Relaxed structures from a DFT study of these cases:
- HfCl4 adsorbed on a full inhibitor layer of 1,2,4-triazole (bound by triazole → C2H3N3*; 2.7 per nm²) on bare W(110)
- the reaction HfCl4 → HfCl3* + Cl* at a full inhibitor layer of 1,2,4-triazole (bound by triazole → C2H3N3*; 2.7 per nm²) on bare W(110)
- HfCl4 adsorbed on a full inhibitor layer of 1,2,4-triazole (bound by triazole → C2H3N3*; 2.7 per nm²), less one molecule per cell, on bare W(110)
- the reaction HfCl4 → HfCl3* + Cl* at a full inhibitor layer of 1,2,4-triazole (bound by triazole → C2H3N3*; 2.7 per nm²), less one molecule per cell, on bare W(110)

They can include metastable forms and reference structures, such as a clean host or a free molecule. Learned potentials proposed many of the starting structures, and made any amorphous part.

A slab (C6Cl4H9HfN9W84), relaxed in r2SCAN+rVV10 with the first 42 atoms held:
113
Lattice="12.9382 0 0 -5.9863 11.47 0 0 0 25" pbc="T T F"
W 3.862 0.273 6
W 11.586 0.819 6
W 6.373 1.365 6
W 1.159 1.912 6
W 8.883 2.458 6
W 3.669 3.004 6
W -1.545 3.55 6
W 6.179 4.096 6
W 0.965 4.643 6
W 8.69 5.189 6
W 3.476 5.735 6
W -1.738 6.281 6
W 5.986 6.827 6
W 0.772 7.374 6
W 8.497 7.92 6
W 3.283 8.466 6
W -1.931 9.012 6
W 5.793 9.558 6
W 0.579 10.104 6
W -4.635 10.651 6
W 3.09 11.197 6
W 0 0 8.235
W 7.724 0.546 8.235
W 2.51 1.092 8.235
W 10.235 1.639 8.235
W 5.021 2.185 8.235
W -0.193 2.731 8.235
W 7.531 3.277 8.235
W 2.317 3.823 8.235
W 10.042 4.37 8.235
W 4.828 4.916 8.235
W -0.386 5.462 8.235
W 7.338 6.008 8.235
W 2.124 6.554 8.235
W -3.09 7.101 8.235
W 4.635 7.647 8.235
W -0.579 8.193 8.235
W 7.145 8.739 8.235
W 1.931 9.285 8.235
W -3.283 9.832 8.235
W 4.441 10.378 8.235
W -0.772 10.924 8.235
W 3.645 3.011 10.438
W 3.47 5.734 10.429
W 3.101 11.189 10.444
W 3.854 0.271 10.493
W 11.575 0.849 10.453
W 6.375 1.375 10.5
W 1.168 1.886 10.453
W 8.89 2.456 10.477
W -1.542 3.569 10.474
W 6.172 4.088 10.491
W 0.967 4.616 10.462
W 8.679 5.208 10.473
W -1.746 6.272 10.505
W 5.994 6.843 10.488
W 0.76 7.37 10.479
W 8.513 7.953 10.513
W 3.292 8.457 10.454
W -1.92 8.993 10.475
W 5.785 9.569 10.457
W 0.581 10.108 10.481
W -4.644 10.63 10.496
W 12.926 0.017 12.633
W 4.84 4.891 12.629
W 7.353 6.074 12.634
W 2.177 6.455 12.631
W 4.622 7.703 12.648
W 1.953 9.278 12.616
W 4.409 10.37 12.588
W 7.769 0.515 12.667
W 2.465 1.09 12.665
W 10.208 1.569 12.658
W 4.937 2.174 12.674
W -0.239 2.708 12.693
W 7.572 3.258 12.708
W 2.318 3.749 12.655
W 9.997 4.318 12.718
W -0.503 8.171 12.67
W -3.149 9.83 12.738
W -0.737 10.917 12.676
W -0.248 5.52 12.753
W -3.055 7.083 12.779
W 7.017 8.695 12.832
N 6.496 4.769 13.931
N 10.972 3.024 13.952
N -4.261 11.097 13.962
N 6.43 0.197 14.335
N 6.32 2.554 14.323
N -2.792 5.644 14.376
N -3.26 8.482 14.394
C 5.671 3.808 14.513
C 5.668 1.346 14.636
C -5.365 10.544 14.603
C -0.865 3.359 14.726
C -1.437 5.881 14.702
C 8.333 8.192 14.735
N -0.529 4.794 14.814
Cl 0.793 8.666 14.835
Cl 3.634 6.872 14.904
N 7.383 9.172 14.857
H 0.646 11.042 15.11
Hf 1.48 5.426 15.214
H 9.514 5.532 15.167
H -2.61 8.555 15.172
H 7.013 11.169 15.305
Cl 2.423 3.265 15.392
H -1.245 6.672 15.432
H 8.149 7.33 15.375
H 5.046 1.339 15.529
H 5.156 3.994 15.459
H -0.705 2.819 15.659
Cl 1.123 6.274 17.408
